Relaxed crystal structures

MnCl2 (P-3m1), relaxed in r2SCAN+rVV10:
{"group": "P-3m1", "cell": {"a": 3.66, "c": 5.797}, "sites": [["Mn", "1a", 0, 0, 0], ["Cl", "2d", "1/3", "2/3", 0.2402]]}

MnF2 (P-3m1), relaxed in r2SCAN+rVV10:
{"group": "P-3m1", "cell": {"a": 3.303, "c": 4.081}, "sites": [["Mn", "1a", 0, 0, 0], ["F", "2d", "1/3", "2/3", 0.2309]]}

GdI2 (P-3m1), relaxed in r2SCAN+rVV10:
{"group": "P-3m1", "cell": {"a": 4.158, "c": 7.414}, "sites": [["Gd", "1a", 0, 0, 0], ["I", "2d", "1/3", "2/3", 0.2678]]}

MnAt2 (P-3m1), relaxed in r2SCAN+rVV10:
{"group": "P-3m1", "cell": {"a": 4.233, "c": 7.016}, "sites": [["Mn", "1a", 0, 0, 0], ["At", "2d", "1/3", "2/3", 0.2463]]}
